Relaxed structures from a DFT study of Sn on Si's site at the 90° Shockley partial in Si (Fd-3m)

They can include metastable forms and reference structures, such as a clean host or a free molecule. Learned potentials proposed many of the starting structures, and made any amorphous part.

The defect in the dipole's cell (Si575Sn), relaxed in r2SCAN:
576
Lattice="18.8433 -18.9121 -0.0004 21.0148 18.9121 -0.0003 0 0 15.3992" pbc="T T T"
Si 23.081 -12.989 0.045
Si 18.671 -12.199 0.042
Si 25.254 -12.157 0.035
Si 11.934 -9.846 0.035
Si 18.639 -9.839 -0.002
Si 14.172 -9.046 0.002
Si 9.708 -5.784 0.048
Si 30.722 5.797 0.048
Si 28.518 9.86 0.024
Si 15.166 12.17 0.034
Si 21.756 12.215 0.043
Si 17.34 13.003 0.046
Si 23.971 13.003 0.049
Si 21.006 -16.148 0.106
Si 16.555 -15.345 0.097
Si 16.457 -12.985 0.052
Si 7.479 -6.653 0.053
Si 9.698 -3.369 0.068
Si 31.776 -2.886 0.128
Si 5.067 -2.745 0.112
Si 35.357 2.764 0.111
Si 8.645 2.897 0.128
Si 30.731 3.381 0.069
Si 4.338 3.571 0.103
Si 32.951 6.667 0.054
Si 17.24 15.358 0.103
Si 23.87 15.364 0.097
Si 19.41 16.184 0.095
Si 37.939 -0.376 0.194
Si 2.48 0.408 0.198
Si 4.737 -0.389 0.265
Si 35.683 0.41 0.263
Si 31.335 -0.608 0.534
Si 9.089 0.619 0.533
Si 29.064 -0.619 1.422
Si 11.358 0.627 1.421
Si 15.744 -0.396 1.686
Si 22.417 -0.386 1.748
Si 18.008 0.393 1.747
Si 24.68 0.403 1.687
Si 26.37 -5.925 1.839
Si 26.433 -3.587 1.799
Si 13.149 -3.472 1.822
Si 19.902 -3.54 1.822
Si 28.648 -2.9 1.782
Si 15.45 -2.741 1.815
Si 22.138 -2.734 1.811
Si 18.285 2.742 1.81
Si 24.977 2.747 1.815
Si 11.773 2.909 1.781
Si 20.523 3.549 1.821
Si 27.277 3.481 1.821
Si 13.987 3.593 1.798
Si 14.048 5.932 1.837
Si 22.88 6.663 1.848
Si 22.984 9.005 1.776
Si 15.296 -9.835 1.931
Si 21.946 -9.842 1.916
Si 28.516 -9.798 1.862
Si 17.527 -9.052 1.918
Si 24.142 -9.036 1.905
Si 30.737 -6.787 1.857
Si 17.561 -6.689 1.874
Si 24.164 -6.693 1.862
Si 13.086 -5.852 1.879
Si 19.793 -5.899 1.864
Si 20.63 5.909 1.859
Si 27.343 5.862 1.877
Si 16.253 6.7 1.86
Si 9.684 6.798 1.857
Si 16.248 9.047 1.888
Si 11.898 9.809 1.861
Si 25.171 9.847 1.905
Si 18.434 9.853 1.895
Si 17.694 -16.137 2.03
Si 19.891 -15.345 2.023
Si 13.093 -13.013 1.985
Si 19.786 -12.99 1.973
Si 15.319 -12.206 1.971
Si 21.983 -12.196 1.964
Si 10.818 -9.023 1.961
Si 10.828 -6.618 1.962
Si 32.915 -5.98 1.965
Si 6.319 -5.884 1.984
Si 32.857 -3.649 2.04
Si 6.247 -3.509 2.023
Si 34.985 -2.755 2.038
Si 8.468 -2.647 2.03
Si 31.96 2.66 2.03
Si 5.437 2.774 2.038
Si 34.18 3.527 2.024
Si 7.566 3.663 2.041
Si 7.506 5.994 1.967
Si 29.6 6.63 1.961
Si 29.615 9.035 1.96
Si 18.438 12.211 1.966
Si 25.106 12.221 1.967
Si 20.625 13.046 1.953
Si 20.523 15.392 2.008
Si 22.732 16.16 2.029
Si 1.41 -0.392 2.117
Si 39.014 0.416 2.116
Si 34.619 -0.408 2.213
Si 5.806 0.429 2.211
Si 8.085 -0.309 2.393
Si 32.339 0.323 2.393
Si 12.37 -0.308 3.416
Si 28.05 0.313 3.416
Si 25.756 -0.399 3.586
Si 14.663 0.398 3.586
Si 29.651 -3.747 3.732
Si 16.553 -3.538 3.746
Si 23.204 -3.529 3.739
Si 18.815 -2.75 3.743
Si 25.427 -2.741 3.715
Si 12.024 -2.648 3.74
Si 19.084 -0.399 3.679
Si 21.34 0.409 3.679
Si 14.986 2.737 3.715
Si 28.401 2.655 3.739
Si 21.611 2.761 3.743
Si 17.206 3.519 3.739
Si 23.874 3.547 3.747
Si 10.771 3.757 3.733
Si 18.639 -9.839 3.848
Si 25.224 -9.824 3.834
Si 20.853 -9.047 3.836
Si 27.419 -9.049 3.788
Si 14.199 -6.665 3.808
Si 20.885 -6.688 3.793
Si 27.425 -6.73 3.768
Si 29.643 -6.052 3.77
Si 16.454 -5.9 3.793
Si 23.1 -5.886 3.782
Si 17.301 5.868 3.782
Si 23.976 5.911 3.793
Si 10.777 6.062 3.77
Si 12.996 6.739 3.768
Si 19.509 6.66 3.793
Si 26.231 6.674 3.808
Si 19.405 8.998 3.835
Si 12.995 9.06 3.789
Si 15.19 9.835 3.835
Sn 21.787 9.854 3.844
Si 16.554 -15.345 3.947
Si 16.456 -12.986 3.901
Si 23.082 -12.989 3.895
Si 18.671 -12.199 3.892
Si 25.254 -12.157 3.885
Si 11.933 -9.846 3.885
Si 14.171 -9.045 3.851
Si 7.475 -6.654 3.904
Si 9.705 -5.786 3.899
Si 9.695 -3.371 3.919
Si 30.73 3.382 3.919
Si 30.721 5.798 3.898
Si 32.951 6.667 3.904
Si 26.259 9.054 3.85
Si 28.497 9.858 3.884
Si 15.165 12.169 3.885
Si 21.749 12.39 3.896
Si 17.337 13.006 3.895
Si 23.992 13.04 3.902
Si 23.891 15.39 3.947
Si 21.006 -16.147 3.956
Si 31.776 -2.886 3.977
Si 5.083 -2.725 3.962
Si 37.942 -0.384 4.049
Si 2.481 0.409 4.05
Si 35.358 2.762 3.961
Si 8.645 2.898 3.978
Si 4.339 3.571 3.954
Si 17.24 15.36 3.953
Si 19.415 16.172 3.956
Si 4.745 -0.376 4.116
Si 35.685 0.407 4.114
Si 31.335 -0.608 4.384
Si 9.088 0.62 4.384
Si 29.064 -0.619 5.271
Si 11.359 0.627 5.271
Si 15.744 -0.396 5.536
Si 24.68 0.402 5.535
Si 26.433 -3.587 5.648
Si 28.648 -2.9 5.631
Si 22.417 -0.386 5.597
Si 18.008 0.393 5.599
Si 11.773 2.909 5.632
Si 13.987 3.593 5.649
Si 28.516 -9.798 5.711
Si 30.736 -6.787 5.707
Si 17.561 -6.689 5.723
Si 24.164 -6.693 5.711
Si 13.086 -5.852 5.729
Si 19.793 -5.899 5.713
Si 26.37 -5.925 5.688
Si 13.149 -3.472 5.672
Si 19.902 -3.54 5.672
Si 15.45 -2.741 5.666
Si 22.138 -2.735 5.66
Si 18.286 2.742 5.661
Si 24.977 2.747 5.665
Si 20.524 3.549 5.673
Si 27.277 3.481 5.672
Si 14.048 5.932 5.69
Si 20.63 5.909 5.716
Si 27.343 5.862 5.73
Si 16.252 6.701 5.713
Si 22.88 6.666 5.747
Si 9.684 6.798 5.707
Si 11.898 9.808 5.712
Si 13.092 -13.013 5.834
Si 19.786 -12.99 5.823
Si 15.319 -12.206 5.82
Si 21.983 -12.196 5.813
Si 15.296 -9.836 5.78
Si 21.946 -9.842 5.766
Si 17.527 -9.052 5.767
Si 10.818 -9.023 5.81
Si 24.142 -9.036 5.754
Si 10.828 -6.618 5.811
Si 32.914 -5.981 5.816
Si 6.319 -5.883 5.835
Si 7.506 5.994 5.816
Si 29.6 6.63 5.811
Si 16.248 9.047 5.771
Si 29.615 9.035 5.811
Si 25.172 9.847 5.805
Si 18.435 9.853 5.786
Si 18.437 12.211 5.811
Si 25.106 12.222 5.823
Si 20.623 13.047 5.847
Si 17.694 -16.137 5.88
Si 19.891 -15.345 5.873
Si 32.857 -3.649 5.89
Si 6.247 -3.509 5.875
Si 34.985 -2.755 5.889
Si 8.468 -2.646 5.883
Si 31.96 2.66 5.88
Si 5.437 2.774 5.891
Si 34.18 3.527 5.873
Si 7.566 3.663 5.891
Si 22.983 9.006 5.906
Si 20.523 15.392 5.889
Si 22.732 16.161 5.881
Si 1.41 -0.392 5.969
Si 39.014 0.415 5.968
Si 34.619 -0.408 6.063
Si 5.807 0.43 6.067
Si 8.086 -0.309 6.244
Si 32.339 0.323 6.243
Si 12.374 -0.304 7.267
Si 28.051 0.313 7.266
Si 25.756 -0.398 7.436
Si 14.669 0.405 7.436
Si 19.084 -0.401 7.53
Si 21.34 0.406 7.529
Si 27.419 -9.05 7.638
Si 20.885 -6.688 7.643
Si 27.425 -6.731 7.618
Si 29.643 -6.053 7.62
Si 16.454 -5.901 7.643
Si 23.099 -5.886 7.631
Si 29.65 -3.748 7.582
Si 16.553 -3.538 7.596
Si 23.204 -3.529 7.589
Si 18.815 -2.751 7.593
Si 25.426 -2.741 7.564
Si 12.027 -2.645 7.59
Si 14.997 2.749 7.565
Si 28.402 2.654 7.589
Si 21.611 2.756 7.594
Si 17.22 3.538 7.589
Si 23.88 3.527 7.607
Si 10.771 3.757 7.583
Si 17.321 5.895 7.632
Si 10.775 6.062 7.621
Si 12.993 6.739 7.62
Si 19.537 6.697 7.645
Si 12.984 9.059 7.645
Si 23.081 -12.989 7.745
Si 18.671 -12.199 7.741
Si 25.254 -12.157 7.735
Si 11.933 -9.846 7.734
Si 18.639 -9.839 7.697
Si 25.223 -9.824 7.684
Si 14.172 -9.046 7.701
Si 20.853 -9.046 7.685
Si 14.199 -6.665 7.658
Si 9.708 -5.784 7.749
Si 30.721 5.797 7.748
Si 23.983 5.881 7.659
Si 26.232 6.673 7.661
Si 19.57 9.055 7.685
Si 26.288 9.057 7.717
Si 15.174 9.836 7.697
Si 21.787 9.851 7.734
Si 28.518 9.86 7.745
Si 15.165 12.17 7.737
Si 21.756 12.215 7.742
Si 17.339 13.003 7.745
Si 21.006 -16.148 7.807
Si 16.555 -15.345 7.797
Si 16.456 -12.986 7.751
Si 7.479 -6.653 7.755
Si 9.698 -3.368 7.77
Si 31.776 -2.886 7.827
Si 5.067 -2.744 7.812
Si 35.357 2.763 7.811
Si 8.645 2.897 7.829
Si 30.731 3.381 7.769
Si 4.338 3.572 7.805
Si 32.951 6.667 7.754
Si 23.971 13.003 7.754
Si 17.24 15.358 7.804
Si 23.87 15.364 7.797
Si 19.41 16.183 7.817
Si 37.939 -0.377 7.904
Si 2.48 0.408 7.9
Si 4.737 -0.389 7.965
Si 35.682 0.409 7.965
Si 31.335 -0.608 8.233
Si 9.09 0.62 8.235
Si 29.064 -0.62 9.121
Si 11.36 0.628 9.122
Si 15.745 -0.395 9.386
Si 22.417 -0.388 9.448
Si 18.008 0.395 9.448
Si 24.683 0.394 9.389
Si 26.37 -5.926 9.537
Si 26.433 -3.589 9.496
Si 13.151 -3.471 9.522
Si 19.902 -3.541 9.522
Si 28.647 -2.901 9.48
Si 15.451 -2.74 9.515
Si 22.138 -2.736 9.51
Si 18.286 2.744 9.51
Si 24.982 2.736 9.522
Si 11.775 2.91 9.482
Si 20.523 3.548 9.522
Si 27.28 3.479 9.523
Si 13.99 3.596 9.498
Si 14.051 5.934 9.539
Si 15.298 -9.835 9.629
Si 21.945 -9.842 9.615
Si 28.511 -9.799 9.564
Si 17.529 -9.052 9.616
Si 24.14 -9.036 9.603
Si 30.736 -6.787 9.557
Si 17.561 -6.69 9.573
Si 24.164 -6.693 9.561
Si 13.088 -5.852 9.579
Si 19.793 -5.899 9.563
Si 20.632 5.908 9.564
Si 27.345 5.86 9.58
Si 16.257 6.703 9.562
Si 22.867 6.696 9.575
Si 9.682 6.798 9.558
Si 16.277 9.048 9.605
Si 22.901 9.062 9.636
Si 11.892 9.808 9.567
Si 25.135 9.848 9.632
Si 18.475 9.854 9.614
Si 17.694 -16.135 9.731
Si 19.891 -15.345 9.723
Si 13.094 -13.014 9.684
Si 19.786 -12.99 9.673
Si 15.32 -12.206 9.67
Si 21.983 -12.195 9.663
Si 10.826 -9.022 9.664
Si 10.831 -6.618 9.662
Si 32.914 -5.98 9.667
Si 6.32 -5.884 9.685
Si 32.855 -3.649 9.741
Si 6.245 -3.512 9.724
Si 34.984 -2.757 9.739
Si 8.466 -2.647 9.731
Si 31.961 2.659 9.73
Si 5.436 2.77 9.74
Si 34.181 3.527 9.723
Si 7.565 3.661 9.741
Si 7.505 5.992 9.667
Si 29.602 6.629 9.663
Si 29.626 9.034 9.667
Si 18.44 12.209 9.662
Si 25.108 12.22 9.671
Si 20.638 13.006 9.673
Si 20.532 15.364 9.723
Si 22.729 16.156 9.73
Si 1.408 -0.396 9.818
Si 39.015 0.418 9.82
Si 34.618 -0.409 9.914
Si 5.804 0.423 9.914
Si 8.085 -0.31 10.093
Si 32.338 0.322 10.093
Si 12.375 -0.303 11.116
Si 28.052 0.311 11.116
Si 25.76 -0.408 11.286
Si 14.669 0.406 11.286
Si 29.649 -3.747 11.432
Si 16.554 -3.537 11.446
Si 23.204 -3.531 11.439
Si 18.815 -2.75 11.443
Si 25.428 -2.747 11.415
Si 12.026 -2.645 11.439
Si 19.084 -0.399 11.379
Si 21.341 0.407 11.378
Si 14.998 2.749 11.415
Si 28.404 2.652 11.438
Si 21.611 2.758 11.442
Si 17.22 3.539 11.439
Si 23.875 3.542 11.446
Si 10.772 3.757 11.432
Si 18.639 -9.839 11.547
Si 25.219 -9.824 11.534
Si 20.853 -9.047 11.536
Si 27.413 -9.049 11.488
Si 14.201 -6.665 11.508
Si 20.885 -6.689 11.493
Si 27.423 -6.73 11.468
Si 29.642 -6.052 11.47
Si 16.455 -5.9 11.493
Si 23.099 -5.887 11.481
Si 17.323 5.896 11.481
Si 23.974 5.906 11.493
Si 10.777 6.062 11.47
Si 12.996 6.739 11.468
Si 19.538 6.699 11.492
Si 26.229 6.675 11.507
Si 12.998 9.06 11.488
Si 19.569 9.058 11.535
Si 15.195 9.835 11.534
Si 21.785 9.852 11.546
Si 16.554 -15.343 11.646
Si 16.456 -12.984 11.601
Si 23.081 -12.99 11.595
Si 18.671 -12.199 11.591
Si 25.253 -12.158 11.585
Si 11.942 -9.846 11.584
Si 14.177 -9.045 11.551
Si 7.478 -6.654 11.604
Si 9.708 -5.785 11.598
Si 9.697 -3.369 11.619
Si 30.732 3.38 11.618
Si 30.724 5.796 11.598
Si 32.954 6.667 11.603
Si 26.262 9.058 11.55
Si 28.501 9.859 11.584
Si 15.168 12.169 11.585
Si 21.753 12.213 11.592
Si 17.341 13.003 11.595
Si 23.969 13 11.601
Si 23.869 15.361 11.647
Si 21.005 -16.149 11.656
Si 31.774 -2.885 11.677
Si 5.066 -2.746 11.662
Si 37.943 -0.389 11.748
Si 2.479 0.406 11.749
Si 35.359 2.761 11.661
Si 8.646 2.897 11.678
Si 4.338 3.57 11.654
Si 17.241 15.356 11.653
Si 19.417 16.165 11.656
Si 4.737 -0.391 11.814
Si 35.686 0.405 11.814
Si 31.334 -0.607 12.084
Si 9.089 0.619 12.084
Si 29.064 -0.619 12.972
Si 11.36 0.628 12.971
Si 15.745 -0.395 13.236
Si 24.683 0.395 13.232
Si 26.433 -3.589 13.349
Si 28.647 -2.901 13.332
Si 22.417 -0.388 13.296
Si 18.008 0.395 13.297
Si 11.775 2.91 13.331
Si 13.99 3.595 13.348
Si 28.512 -9.799 13.408
Si 30.736 -6.787 13.406
Si 17.561 -6.69 13.423
Si 24.164 -6.693 13.412
Si 13.088 -5.852 13.428
Si 19.794 -5.899 13.413
Si 26.37 -5.926 13.389
Si 13.151 -3.472 13.371
Si 19.902 -3.541 13.371
Si 15.451 -2.74 13.365
Si 22.138 -2.736 13.36
Si 18.286 2.744 13.36
Si 24.982 2.736 13.357
Si 20.523 3.548 13.371
Si 27.28 3.479 13.369
Si 14.051 5.934 13.388
Si 20.632 5.908 13.411
Si 27.345 5.86 13.425
Si 16.257 6.703 13.411
Si 22.866 6.696 13.421
Si 9.682 6.798 13.406
Si 22.901 9.062 13.446
Si 11.892 9.809 13.406
Si 13.094 -13.014 13.534
Si 19.786 -12.99 13.522
Si 15.32 -12.206 13.52
Si 21.983 -12.195 13.513
Si 15.298 -9.835 13.481
Si 21.945 -9.842 13.466
Si 17.529 -9.052 13.468
Si 10.826 -9.022 13.507
Si 24.14 -9.036 13.455
Si 10.831 -6.618 13.511
Si 32.914 -5.98 13.514
Si 6.32 -5.884 13.534
Si 7.505 5.992 13.516
Si 29.603 6.629 13.509
Si 16.277 9.047 13.454
Si 29.627 9.034 13.503
Si 25.135 9.848 13.478
Si 18.475 9.854 13.467
Si 18.44 12.209 13.514
Si 25.108 12.219 13.518
Si 20.638 13.006 13.524
Si 17.694 -16.135 13.578
Si 19.891 -15.345 13.572
Si 32.855 -3.648 13.588
Si 6.245 -3.512 13.573
Si 34.984 -2.757 13.588
Si 8.466 -2.647 13.58
Si 31.961 2.659 13.58
Si 5.436 2.77 13.589
Si 34.181 3.527 13.572
Si 7.565 3.661 13.59
Si 20.531 15.364 13.573
Si 22.729 16.156 13.579
Si 1.408 -0.396 13.667
Si 39.015 0.419 13.664
Si 34.619 -0.409 13.762
Si 5.804 0.423 13.763
Si 8.084 -0.31 13.943
Si 32.339 0.322 13.943
Si 12.375 -0.304 14.966
Si 28.05 0.313 14.966
Si 25.756 -0.398 15.136
Si 14.669 0.405 15.136
Si 19.084 -0.401 15.228
Si 21.34 0.406 15.228
Si 27.419 -9.05 15.338
Si 20.885 -6.688 15.343
Si 27.425 -6.731 15.318
Si 29.643 -6.052 15.319
Si 16.454 -5.901 15.343
Si 23.099 -5.885 15.332
Si 29.65 -3.748 15.282
Si 16.553 -3.538 15.296
Si 23.204 -3.529 15.289
Si 18.815 -2.751 15.292
Si 25.426 -2.741 15.265
Si 12.027 -2.645 15.288
Si 14.997 2.749 15.264
Si 28.402 2.655 15.288
Si 21.611 2.756 15.291
Si 17.219 3.538 15.288
Si 23.88 3.527 15.285
Si 10.771 3.757 15.281
Si 17.321 5.895 15.331
Si 23.984 5.881 15.325
Si 10.775 6.061 15.319
Si 12.994 6.738 15.316
Si 19.536 6.697 15.339
Si 12.984 9.059 15.331
Si 25.223 -9.824 15.384
Si 20.853 -9.046 15.386
Si 14.199 -6.665 15.358
Si 26.233 6.673 15.353
Si 19.57 9.055 15.386
Si 26.289 9.057 15.383
Si 15.175 9.836 15.372
Si 21.788 9.851 15.358
